Relaxed structures from a DFT study of an adlayer of CoCp on Al/Co-terminated CoAl(110)

They can include metastable forms and reference structures, such as a clean host or a free molecule. Learned potentials proposed many of the starting structures, and made any amorphous part.

A slab (Al56C10Co58H10), relaxed in rev-vdW-DF2 with the first 56 atoms held:
134
Lattice="13.9062 0 0 -4.6354 11.472 0 0 0 25" pbc="T T F"
Al 0 0 6
Al 6.953 0 6
Co 4.635 0.819 6
Co 11.589 0.819 6
Al 2.318 1.639 6
Al 9.271 1.639 6
Co 0 2.458 6
Co 6.953 2.458 6
Al 4.635 3.278 6
Al 11.589 3.278 6
Co 2.318 4.097 6
Co 9.271 4.097 6
Al 0 4.917 6
Al 6.953 4.917 6
Co -2.318 5.736 6
Co 4.635 5.736 6
Al 2.318 6.555 6
Al 9.271 6.555 6
Co 0 7.375 6
Co 6.953 7.375 6
Al -2.318 8.194 6
Al 4.635 8.194 6
Co 2.318 9.014 6
Co 9.271 9.014 6
Al 0 9.833 6
Al 6.953 9.833 6
Co -2.318 10.653 6
Co 4.635 10.653 6
Al 3.477 0 8.007
Al 10.43 0 8.007
Co 1.159 0.819 8.007
Co 8.112 0.819 8.007
Al 5.794 1.639 8.007
Al 12.747 1.639 8.007
Co 3.477 2.458 8.007
Co 10.43 2.458 8.007
Al 1.159 3.278 8.007
Al 8.112 3.278 8.007
Co -1.159 4.097 8.007
Co 5.794 4.097 8.007
Al 3.477 4.917 8.007
Al 10.43 4.917 8.007
Co 1.159 5.736 8.007
Co 8.112 5.736 8.007
Al -1.159 6.555 8.007
Al 5.794 6.555 8.007
Co 3.477 7.375 8.007
Co 10.43 7.375 8.007
Al 1.159 8.194 8.007
Al 8.112 8.194 8.007
Co -1.159 9.014 8.007
Co 5.794 9.014 8.007
Al -3.477 9.833 8.007
Al 3.477 9.833 8.007
Co 1.159 10.653 8.007
Co 8.112 10.653 8.007
Co 4.636 0.819 9.992
Co 11.589 0.82 9.992
Al 2.319 1.641 10.011
Al 9.272 1.641 10.011
Co 0.002 2.455 9.993
Co 6.955 2.455 9.993
Al 4.634 3.278 10.019
Al 11.587 3.278 10.019
Co 2.312 4.111 10.013
Co 9.265 4.111 10.012
Al -0.013 4.908 9.987
Al 6.941 4.908 9.988
Co 4.624 5.747 10.011
Co 11.577 5.748 10.011
Al 2.319 6.556 10.016
Al 9.271 6.556 10.016
Co 0.011 7.362 10.01
Co 6.964 7.363 10.01
Al -2.307 8.202 9.991
Al 4.646 8.202 9.992
Co 2.322 9.001 10.013
Co 9.276 9 10.013
Al 0.001 9.833 10.019
Al 6.954 9.833 10.019
Co -2.32 10.656 9.993
Co 4.633 10.656 9.993
Al 2.317 11.47 10.011
Al 9.27 11.47 10.011
Co 1.159 0.821 11.939
Co 8.113 0.821 11.939
Co 3.474 2.447 11.935
Co 10.426 2.448 11.935
Co -1.132 4.112 11.926
Co 5.821 4.111 11.927
Co -1.184 9.002 11.927
Co 5.769 9.003 11.928
Co 1.163 10.663 11.936
Co 8.116 10.665 11.936
Co 1.157 5.729 11.969
Co 8.112 5.731 11.971
Co 3.473 7.378 11.976
Co 10.427 7.379 11.974
Al 5.795 1.647 12.128
Al 12.748 1.649 12.128
Al 1.17 3.263 12.129
Al 8.123 3.263 12.129
Al -1.158 6.558 12.121
Al 5.795 6.558 12.12
Al -3.486 9.849 12.128
Al 3.467 9.849 12.127
Al -1.159 11.464 12.128
Al 5.795 11.465 12.128
Al 3.506 4.881 12.189
Al 10.46 4.883 12.19
Al 1.13 8.229 12.19
Al 8.083 8.231 12.189
Co 2.29 6.536 13.754
Co 9.252 6.541 13.754
H 8.321 4.451 15.445
H 10.971 4.997 15.393
H 4.283 5.358 15.389
C 10.171 5.736 15.423
C 3.359 5.932 15.422
H 6.984 6.809 15.444
C 10.335 7.157 15.428
C 3.251 7.355 15.416
H -2.629 7.696 15.394
C 1.86 7.683 15.422
C 9.033 7.741 15.428
H 4.073 8.065 15.373
H 1.439 8.687 15.39
H 8.811 8.806 15.401
H 1.786 4.321 15.458
C 2.034 5.38 15.459
C 8.766 5.442 15.453
H 0.025 6.376 15.465
C 1.109 6.461 15.463
C 8.064 6.681 15.452

A slab (Al56C15Co59H15, net moment 6.1 μB), relaxed in rev-vdW-DF2 with the first 56 atoms held:
145
Lattice="13.9062 0 0 -4.6354 11.472 0 0 0 25" pbc="T T F"
Al 0 0 6
Al 6.953 0 6
Co 4.635 0.819 6
Co 11.589 0.819 6
Al 2.318 1.639 6
Al 9.271 1.639 6
Co 0 2.458 6
Co 6.953 2.458 6
Al 4.635 3.278 6
Al 11.589 3.278 6
Co 2.318 4.097 6
Co 9.271 4.097 6
Al 0 4.917 6
Al 6.953 4.917 6
Co -2.318 5.736 6
Co 4.635 5.736 6
Al 2.318 6.555 6
Al 9.271 6.555 6
Co 0 7.375 6
Co 6.953 7.375 6
Al -2.318 8.194 6
Al 4.635 8.194 6
Co 2.318 9.014 6
Co 9.271 9.014 6
Al 0 9.833 6
Al 6.953 9.833 6
Co -2.318 10.653 6
Co 4.635 10.653 6
Al 3.477 0 8.007
Al 10.43 0 8.007
Co 1.159 0.819 8.007
Co 8.112 0.819 8.007
Al 5.794 1.639 8.007
Al 12.747 1.639 8.007
Co 3.477 2.458 8.007
Co 10.43 2.458 8.007
Al 1.159 3.278 8.007
Al 8.112 3.278 8.007
Co -1.159 4.097 8.007
Co 5.794 4.097 8.007
Al 3.477 4.917 8.007
Al 10.43 4.917 8.007
Co 1.159 5.736 8.007
Co 8.112 5.736 8.007
Al -1.159 6.555 8.007
Al 5.794 6.555 8.007
Co 3.477 7.375 8.007
Co 10.43 7.375 8.007
Al 1.159 8.194 8.007
Al 8.112 8.194 8.007
Co -1.159 9.014 8.007
Co 5.794 9.014 8.007
Al -3.477 9.833 8.007
Al 3.477 9.833 8.007
Co 1.159 10.653 8.007
Co 8.112 10.653 8.007
Al 0.002 0.006 10.023
Al 6.952 0.002 10.01
Co 4.636 0.817 9.995
Co 11.6 0.808 10.011
Al 2.322 1.648 10.003
Al 9.27 1.64 10.018
Co 0.001 2.459 10.035
Co 6.947 2.47 10.014
Al 4.625 3.27 9.995
Al 11.581 3.266 9.996
Co 2.308 4.107 10.012
Co 9.26 4.109 10.011
Al 0 4.911 10.02
Al 6.954 4.914 10.015
Co -2.306 5.722 10.007
Co 4.648 5.725 10.011
Al 2.332 6.564 9.986
Al 9.282 6.563 9.98
Co 0.008 7.359 10.007
Co 6.957 7.358 10.01
Al -2.317 8.194 10.016
Al 4.636 8.193 10.018
Co 2.319 9.019 9.992
Co 9.262 9.03 10.005
Al 0 9.832 10.004
Al 6.939 9.824 9.986
Co -2.328 10.665 10.008
Co 4.632 10.653 9.992
Co 8.099 0.81 11.937
Co 3.482 2.462 11.924
Co 10.451 2.466 11.926
Co 10.394 7.348 11.912
Co 3.458 7.363 11.926
Co -1.139 9.027 11.92
Co 5.807 9.029 11.925
Co 1.161 10.651 11.939
Co 1.167 0.824 11.998
Co -1.162 4.088 11.989
Co 5.804 4.097 11.976
Co 8.117 5.736 11.973
Co 1.174 5.752 11.968
Co 8.089 10.641 11.97
Al 10.411 0.02 12.119
Al 5.795 1.626 12.126
Al 3.483 4.912 12.114
Al 10.432 4.911 12.121
Al 1.154 8.213 12.116
Al 8.106 8.188 12.106
Al 3.48 9.824 12.128
Al -1.148 11.467 12.128
Al 12.741 1.641 12.229
Al 8.142 3.24 12.193
Al 1.174 3.271 12.222
Al -1.194 6.599 12.174
Al 5.769 6.592 12.193
Al -3.446 9.784 12.168
Co -0.036 5.012 13.748
Co 6.972 4.927 13.762
Co 9.314 11.354 13.753
H 9.949 8.876 15.096
H -0.443 7.482 15.186
H 7.391 9.783 15.215
H 2.004 6.332 15.29
C -0.239 6.422 15.324
C 9.637 9.903 15.276
C 8.291 10.38 15.34
H 7.241 2.627 15.395
C 7.089 3.704 15.43
H 4.853 3.902 15.368
C 5.831 4.376 15.418
H 11.61 5.533 15.444
C 1.052 5.815 15.379
C 6.09 5.783 15.428
H 5.339 6.571 15.396
H 9.195 4.494 15.471
C 8.126 4.696 15.471
C -1.218 5.391 15.464
C 7.509 5.98 15.476
H 8.021 6.939 15.486
C -3.397 11.016 15.478
H -2.31 10.984 15.47
C 12.969 0.315 15.583
H 1.672 3.676 15.622
C -0.535 4.147 15.606
C 0.871 4.409 15.554
C 0.434 0.705 15.67
H 12.102 0.965 15.677
H -1.008 3.176 15.714
H 0.807 1.708 15.843

A slab (Al56C15Co59H15, net moment 9.6 μB), relaxed in rev-vdW-DF2 with the first 56 atoms held:
145
Lattice="13.9062 0 0 -4.6354 11.472 0 0 0 25" pbc="T T F"
Al 0 0 6
Al 6.953 0 6
Co 4.635 0.819 6
Co 11.589 0.819 6
Al 2.318 1.639 6
Al 9.271 1.639 6
Co 0 2.458 6
Co 6.953 2.458 6
Al 4.635 3.278 6
Al 11.589 3.278 6
Co 2.318 4.097 6
Co 9.271 4.097 6
Al 0 4.917 6
Al 6.953 4.917 6
Co -2.318 5.736 6
Co 4.635 5.736 6
Al 2.318 6.555 6
Al 9.271 6.555 6
Co 0 7.375 6
Co 6.953 7.375 6
Al -2.318 8.194 6
Al 4.635 8.194 6
Co 2.318 9.014 6
Co 9.271 9.014 6
Al 0 9.833 6
Al 6.953 9.833 6
Co -2.318 10.653 6
Co 4.635 10.653 6
Al 3.477 0 8.007
Al 10.43 0 8.007
Co 1.159 0.819 8.007
Co 8.112 0.819 8.007
Al 5.794 1.639 8.007
Al 12.747 1.639 8.007
Co 3.477 2.458 8.007
Co 10.43 2.458 8.007
Al 1.159 3.278 8.007
Al 8.112 3.278 8.007
Co -1.159 4.097 8.007
Co 5.794 4.097 8.007
Al 3.477 4.917 8.007
Al 10.43 4.917 8.007
Co 1.159 5.736 8.007
Co 8.112 5.736 8.007
Al -1.159 6.555 8.007
Al 5.794 6.555 8.007
Co 3.477 7.375 8.007
Co 10.43 7.375 8.007
Al 1.159 8.194 8.007
Al 8.112 8.194 8.007
Co -1.159 9.014 8.007
Co 5.794 9.014 8.007
Al -3.477 9.833 8.007
Al 3.477 9.833 8.007
Co 1.159 10.653 8.007
Co 8.112 10.653 8.007
Al 0.013 0.004 9.996
Al 6.954 0.001 10.001
Co 4.633 0.818 9.993
Co 11.597 0.806 10.003
Al 2.315 1.637 10.013
Al 9.269 1.64 10.011
Co 0.003 2.459 9.99
Co 6.942 2.473 10.005
Al 4.62 3.269 9.984
Al 11.59 3.28 9.999
Co 2.317 4.095 9.994
Co 9.26 4.111 10.009
Al -0.001 4.917 10.014
Al 6.952 4.92 10.024
Co -2.323 5.749 10.011
Co 4.645 5.727 10.012
Al 2.319 6.554 10.009
Al 9.267 6.56 9.986
Co -0.009 7.383 10.01
Co 6.953 7.375 10.038
Al -2.32 8.195 10.026
Al 4.631 8.184 9.999
Co 2.318 9.014 9.99
Co 9.272 9.014 10.036
Al 0.012 9.84 9.988
Al 6.957 9.828 10.024
Co -2.31 10.64 10.014
Co 4.645 10.639 10.005
Co 1.15 0.813 11.929
Co 8.09 0.809 11.916
Co 3.486 2.472 11.927
Co 10.449 2.473 11.916
Co -1.16 4.086 11.932
Co 1.165 5.733 11.931
Co 3.491 7.377 11.928
Co 1.149 10.645 11.926
Co 5.763 4.071 11.968
Co 8.127 5.747 11.991
Co 10.41 7.362 11.988
Co -1.13 9.029 11.973
Co 5.786 9.008 11.993
Co 8.126 10.663 11.986
Al 3.469 0.025 12.118
Al 10.394 0.051 12.149
Al 5.796 1.615 12.114
Al 12.745 1.651 12.115
Al 1.159 3.275 12.127
Al 3.461 4.933 12.122
Al 10.449 4.897 12.125
Al 1.183 8.178 12.109
Al 3.461 9.84 12.112
Al 8.142 3.234 12.174
Al -1.134 6.516 12.186
Al 5.783 6.556 12.218
Al 8.108 8.203 12.236
Al -3.475 9.847 12.215
Co 6.963 4.816 13.734
Co -2.262 8.146 13.741
Co 6.865 9.99 13.762
H 9.356 0.025 15.01
H 11.86 1.027 15.172
H 6.727 2.34 15.221
H -0.239 6.688 15.205
H -0.102 9.394 15.194
C 5.623 10.929 15.229
C 6.833 3.416 15.343
C -1.076 7.372 15.328
C -1.002 8.799 15.324
C 6.945 11.459 15.322
H 9.061 3.693 15.364
H 4.706 4.128 15.394
C 8.066 4.131 15.418
C 5.767 4.359 15.434
C -2.442 7.001 15.518
H 4.85 8.836 15.464
C -2.323 9.309 15.513
C 5.693 9.523 15.471
H -2.598 10.362 15.547
C 7.762 5.52 15.552
C 6.338 5.661 15.566
H 11.083 5.983 15.553
H 8.495 6.318 15.612
C -3.21 8.197 15.634
C 7.831 10.385 15.624
H 5.78 6.589 15.655
C 7.059 9.189 15.724
H 8.906 10.473 15.749
H 9.622 8.255 15.77
H 7.433 8.2 15.965

A slab (Al56C15Co59H15, net moment 6.1 μB), relaxed in rev-vdW-DF2 with the first 56 atoms held:
145
Lattice="13.9062 0 0 -4.6354 11.472 0 0 0 25" pbc="T T F"
Al 0 0 6
Al 6.953 0 6
Co 4.635 0.819 6
Co 11.589 0.819 6
Al 2.318 1.639 6
Al 9.271 1.639 6
Co 0 2.458 6
Co 6.953 2.458 6
Al 4.635 3.278 6
Al 11.589 3.278 6
Co 2.318 4.097 6
Co 9.271 4.097 6
Al 0 4.917 6
Al 6.953 4.917 6
Co -2.318 5.736 6
Co 4.635 5.736 6
Al 2.318 6.555 6
Al 9.271 6.555 6
Co 0 7.375 6
Co 6.953 7.375 6
Al -2.318 8.194 6
Al 4.635 8.194 6
Co 2.318 9.014 6
Co 9.271 9.014 6
Al 0 9.833 6
Al 6.953 9.833 6
Co -2.318 10.653 6
Co 4.635 10.653 6
Al 3.477 0 8.007
Al 10.43 0 8.007
Co 1.159 0.819 8.007
Co 8.112 0.819 8.007
Al 5.794 1.639 8.007
Al 12.747 1.639 8.007
Co 3.477 2.458 8.007
Co 10.43 2.458 8.007
Al 1.159 3.278 8.007
Al 8.112 3.278 8.007
Co -1.159 4.097 8.007
Co 5.794 4.097 8.007
Al 3.477 4.917 8.007
Al 10.43 4.917 8.007
Co 1.159 5.736 8.007
Co 8.112 5.736 8.007
Al -1.159 6.555 8.007
Al 5.794 6.555 8.007
Co 3.477 7.375 8.007
Co 10.43 7.375 8.007
Al 1.159 8.194 8.007
Al 8.112 8.194 8.007
Co -1.159 9.014 8.007
Co 5.794 9.014 8.007
Al -3.477 9.833 8.007
Al 3.477 9.833 8.007
Co 1.159 10.653 8.007
Co 8.112 10.653 8.007
Al -0.001 0.002 10.015
Al 6.954 0.005 10.02
Co 4.645 0.809 10.013
Co 11.6 0.808 10.011
Al 2.329 1.647 9.993
Al 9.278 1.65 9.995
Co 0.007 2.446 10.013
Co 6.952 2.457 10.035
Al 4.63 3.268 10.002
Al 11.589 3.277 10.018
Co 2.317 4.099 9.995
Co 9.26 4.109 10.011
Al 0 4.914 10.01
Al 6.952 4.91 10.023
Co -2.315 5.736 9.992
Co 4.645 5.723 10.008
Al 2.317 6.556 10.004
Al 9.285 6.564 9.986
Co -0.001 7.37 9.992
Co 6.962 7.359 10.005
Al -2.318 8.195 10.018
Al 4.635 8.194 10.015
Co 2.31 9.03 10.007
Co 9.268 9.03 10.01
Al -0.014 9.824 9.987
Al 6.943 9.826 9.982
Co -2.33 10.664 10.011
Co 4.624 10.666 10.007
Co 10.408 2.45 11.926
Co 3.471 2.453 11.924
Co -1.147 4.106 11.937
Co 1.157 5.737 11.939
Co 3.457 7.36 11.919
Co 10.416 7.358 11.926
Co -1.14 9.025 11.926
Co 5.829 9.039 11.912
Co 1.152 0.821 11.974
Co 8.116 0.829 11.988
Co 5.785 4.091 11.995
Co 8.135 5.747 11.972
Co 1.144 10.638 11.971
Co 8.11 10.654 11.975
Al 3.47 0.003 12.116
Al 10.427 0.004 12.12
Al 1.157 3.29 12.128
Al 3.465 4.921 12.126
Al 10.448 4.895 12.12
Al -1.162 6.564 12.128
Al 1.164 8.175 12.115
Al 8.117 8.199 12.107
Al 5.78 1.644 12.223
Al 12.717 1.675 12.193
Al 8.119 3.275 12.229
Al 5.764 6.604 12.167
Al -3.452 9.796 12.192
Al 3.513 9.788 12.171
Co 0.008 0.005 13.762
Co 6.905 5.029 13.751
Co 2.365 11.373 13.75
H 6.288 7.5 15.114
H 2.885 8.907 15.159
C 6.581 6.466 15.286
H 8.829 6.555 15.257
H 0.391 9.949 15.287
C 2.637 9.956 15.308
C 1.209 0.24 15.445
H 2.274 0.456 15.421
C 12.815 0.493 15.45
H 11.828 0.952 15.431
C 0.158 1.201 15.45
H 0.275 2.282 15.431
H 4.603 5.414 15.439
C 7.919 5.969 15.362
H -3.488 9.463 15.399
H 7.726 9.765 15.434
C -4.025 10.409 15.429
C 1.32 10.506 15.377
H 4.655 10.933 15.431
C 5.689 5.365 15.462
C 8.459 10.567 15.451
C 3.571 11.026 15.457
C 6.077 0.444 15.569
C 7.471 0.765 15.618
C 6.474 4.189 15.649
C 7.852 4.56 15.587
H 5.248 1.143 15.652
H 7.902 1.753 15.738
H 8.709 3.897 15.684
H 6.081 3.189 15.799

A slab (Al56C15Co59H15, net moment 9.6 μB), relaxed in rev-vdW-DF2 with the first 56 atoms held:
145
Lattice="13.9062 0 0 -4.6354 11.472 0 0 0 25" pbc="T T F"
Al 0 0 6
Al 6.953 0 6
Co 4.635 0.819 6
Co 11.589 0.819 6
Al 2.318 1.639 6
Al 9.271 1.639 6
Co 0 2.458 6
Co 6.953 2.458 6
Al 4.635 3.278 6
Al 11.589 3.278 6
Co 2.318 4.097 6
Co 9.271 4.097 6
Al 0 4.917 6
Al 6.953 4.917 6
Co -2.318 5.736 6
Co 4.635 5.736 6
Al 2.318 6.555 6
Al 9.271 6.555 6
Co 0 7.375 6
Co 6.953 7.375 6
Al -2.318 8.194 6
Al 4.635 8.194 6
Co 2.318 9.014 6
Co 9.271 9.014 6
Al 0 9.833 6
Al 6.953 9.833 6
Co -2.318 10.653 6
Co 4.635 10.653 6
Al 3.477 0 8.007
Al 10.43 0 8.007
Co 1.159 0.819 8.007
Co 8.112 0.819 8.007
Al 5.794 1.639 8.007
Al 12.747 1.639 8.007
Co 3.477 2.458 8.007
Co 10.43 2.458 8.007
Al 1.159 3.278 8.007
Al 8.112 3.278 8.007
Co -1.159 4.097 8.007
Co 5.794 4.097 8.007
Al 3.477 4.917 8.007
Al 10.43 4.917 8.007
Co 1.159 5.736 8.007
Co 8.112 5.736 8.007
Al -1.159 6.555 8.007
Al 5.794 6.555 8.007
Co 3.477 7.375 8.007
Co 10.43 7.375 8.007
Al 1.159 8.194 8.007
Al 8.112 8.194 8.007
Co -1.159 9.014 8.007
Co 5.794 9.014 8.007
Al -3.477 9.833 8.007
Al 3.477 9.833 8.007
Co 1.159 10.653 8.007
Co 8.112 10.653 8.007
Al 0.012 0.003 10.001
Al 6.953 0.001 10.002
Co 4.632 0.819 9.993
Co 11.597 0.805 10.004
Al 2.315 1.637 10.013
Al 9.269 1.641 10.011
Co 0.002 2.458 9.99
Co 6.943 2.474 10.006
Al 4.622 3.27 9.988
Al 11.589 3.28 9.999
Co 2.318 4.094 9.993
Co 9.26 4.111 10.008
Al -0.001 4.917 10.014
Al 6.953 4.92 10.025
Co -2.323 5.749 10.012
Co 4.646 5.727 10.012
Al 2.319 6.553 10.009
Al 9.268 6.561 9.985
Co -0.008 7.384 10.01
Co 6.953 7.375 10.036
Al -2.319 8.196 10.025
Al 4.63 8.183 9.996
Co 2.318 9.014 9.99
Co 9.272 9.014 10.037
Al 0.013 9.841 9.984
Al 6.957 9.829 10.024
Co -2.31 10.64 10.013
Co 4.644 10.639 10.004
Co 1.151 0.814 11.93
Co 8.09 0.81 11.916
Co 3.483 2.47 11.928
Co 10.449 2.473 11.916
Co -1.162 4.086 11.932
Co 1.165 5.732 11.931
Co 3.491 7.378 11.927
Co 1.147 10.643 11.926
Co 5.769 4.076 11.973
Co 8.131 5.751 11.989
Co 10.415 7.366 11.988
Co -1.123 9.032 11.969
Co 5.779 9.005 11.987
Co 8.119 10.658 11.993
Al 3.467 0.024 12.12
Al 10.392 0.051 12.147
Al 5.795 1.615 12.111
Al 12.746 1.65 12.116
Al 1.157 3.275 12.127
Al 3.462 4.931 12.121
Al 10.446 4.895 12.125
Al 1.184 8.177 12.114
Al 3.46 9.842 12.111
Al 8.142 3.237 12.179
Al -1.131 6.516 12.181
Al 5.784 6.558 12.218
Al 8.104 8.202 12.235
Al -3.473 9.849 12.216
Co 6.985 4.837 13.74
Co -2.238 8.159 13.733
Co 6.835 9.974 13.762
H 10.752 1.021 15.014
H 4.33 10.469 15.145
H 7.759 2.46 15.198
H 5.144 3.165 15.209
H 0.163 7.563 15.243
C 6.346 11.452 15.232
C 7.369 3.468 15.324
C 5.988 3.838 15.332
C 5.402 10.383 15.307
H -1.885 5.813 15.374
C -1.97 6.896 15.424
C -0.887 7.823 15.356
C -1.425 9.142 15.436
H -0.854 10.066 15.397
H 13.207 0.006 15.497
C 8.145 4.653 15.509
H 9.231 4.702 15.536
C 5.912 5.251 15.524
C 10.725 7.644 15.545
C 7.643 10.913 15.489
H 4.996 5.837 15.566
C 7.245 5.752 15.634
H 9.728 7.218 15.596
C -2.844 9.034 15.557
C 6.113 9.186 15.613
H -3.535 9.868 15.636
H 5.668 8.202 15.725
C 7.497 9.513 15.733
H 7.52 6.792 15.771
H 8.3 8.829 15.983

A slab (Al56C20Co60H20, net moment 12.2 μB), relaxed in rev-vdW-DF2 with the first 56 atoms held:
156
Lattice="13.9062 0 0 -4.6354 11.472 0 0 0 25" pbc="T T F"
Al 0 0 6
Al 6.953 0 6
Co 4.635 0.819 6
Co 11.589 0.819 6
Al 2.318 1.639 6
Al 9.271 1.639 6
Co 0 2.458 6
Co 6.953 2.458 6
Al 4.635 3.278 6
Al 11.589 3.278 6
Co 2.318 4.097 6
Co 9.271 4.097 6
Al 0 4.917 6
Al 6.953 4.917 6
Co -2.318 5.736 6
Co 4.635 5.736 6
Al 2.318 6.555 6
Al 9.271 6.555 6
Co 0 7.375 6
Co 6.953 7.375 6
Al -2.318 8.194 6
Al 4.635 8.194 6
Co 2.318 9.014 6
Co 9.271 9.014 6
Al 0 9.833 6
Al 6.953 9.833 6
Co -2.318 10.653 6
Co 4.635 10.653 6
Al 3.477 0 8.007
Al 10.43 0 8.007
Co 1.159 0.819 8.007
Co 8.112 0.819 8.007
Al 5.794 1.639 8.007
Al 12.747 1.639 8.007
Co 3.477 2.458 8.007
Co 10.43 2.458 8.007
Al 1.159 3.278 8.007
Al 8.112 3.278 8.007
Co -1.159 4.097 8.007
Co 5.794 4.097 8.007
Al 3.477 4.917 8.007
Al 10.43 4.917 8.007
Co 1.159 5.736 8.007
Co 8.112 5.736 8.007
Al -1.159 6.555 8.007
Al 5.794 6.555 8.007
Co 3.477 7.375 8.007
Co 10.43 7.375 8.007
Al 1.159 8.194 8.007
Al 8.112 8.194 8.007
Co -1.159 9.014 8.007
Co 5.794 9.014 8.007
Al -3.477 9.833 8.007
Al 3.477 9.833 8.007
Co 1.159 10.653 8.007
Co 8.112 10.653 8.007
Al 0 0.007 10.021
Al 6.953 0.007 10.021
Co 4.645 0.809 10.012
Co 11.598 0.809 10.012
Al 2.324 1.649 10.001
Al 9.277 1.649 10.001
Co 0 2.458 10.035
Co 6.953 2.458 10.035
Al 4.629 3.267 10
Al 11.582 3.267 10
Co 2.308 4.107 10.012
Co 9.261 4.107 10.012
Al 0 4.91 10.02
Al 6.954 4.91 10.02
Co -2.305 5.723 10.007
Co 4.648 5.723 10.007
Al 2.33 6.563 9.98
Al 9.283 6.562 9.98
Co 0.006 7.357 10.004
Co 6.959 7.357 10.004
Al -2.318 8.194 10.015
Al 4.635 8.194 10.015
Co 2.312 9.031 10.004
Co 9.265 9.031 10.004
Al -0.012 9.826 9.98
Al 6.941 9.826 9.98
Co -2.33 10.665 10.007
Co 4.623 10.666 10.007
Co 3.477 2.458 11.924
Co 10.43 2.458 11.924
Co 3.448 7.352 11.911
Co 10.401 7.352 11.911
Co -1.13 9.036 11.911
Co 5.823 9.036 11.911
Co 1.158 0.826 11.993
Co 8.111 0.826 11.992
Co -1.158 4.09 11.991
Co 5.795 4.09 11.99
Co 1.176 5.745 11.972
Co 8.129 5.745 11.973
Co 1.141 10.644 11.973
Co 8.094 10.644 11.973
Al 3.469 0.008 12.117
Al 10.422 0.008 12.117
Al 3.484 4.908 12.116
Al 10.437 4.908 12.117
Al 1.159 8.194 12.097
Al 8.112 8.194 12.097
Al 5.781 1.644 12.226
Al 12.734 1.644 12.226
Al 1.173 3.271 12.225
Al 8.126 3.272 12.226
Al -1.191 6.603 12.17
Al 5.762 6.603 12.169
Al -3.444 9.785 12.166
Al 3.509 9.785 12.167
Co -0.05 5.022 13.756
Co 6.901 5.023 13.756
Co -4.582 11.358 13.758
Co 2.371 11.359 13.758
H 3.03 8.902 15.123
H 9.954 8.89 15.118
H -0.694 7.46 15.159
H 6.271 7.468 15.155
C -0.401 6.423 15.312
C 6.555 6.429 15.31
H 1.844 6.519 15.32
H 8.8 6.508 15.326
H 0.486 9.824 15.298
H 7.422 9.843 15.298
C 2.731 9.935 15.293
C 9.668 9.927 15.291
C -1.293 5.315 15.447
C 5.654 5.328 15.442
H 4.569 5.383 15.399
H 11.527 5.362 15.407
C 0.936 5.926 15.399
C 7.887 5.922 15.402
C 1.39 10.421 15.387
C 8.334 10.429 15.387
C -3.341 11.027 15.446
H -2.255 10.975 15.406
C 3.615 11.046 15.447
H 4.701 11.007 15.408
C 6.082 0.36 15.602
C 13.043 0.367 15.604
C 0.517 0.734 15.64
C 7.459 0.744 15.639
C -0.509 4.136 15.618
C 6.428 4.143 15.617
C 0.87 4.512 15.588
C 7.81 4.509 15.593
H 5.222 1.018 15.708
H 12.19 1.033 15.713
H -0.902 3.131 15.732
H 6.027 3.141 15.731
H 1.726 3.847 15.682
H 8.661 3.838 15.69
H 0.916 1.734 15.778
H 7.845 1.749 15.775
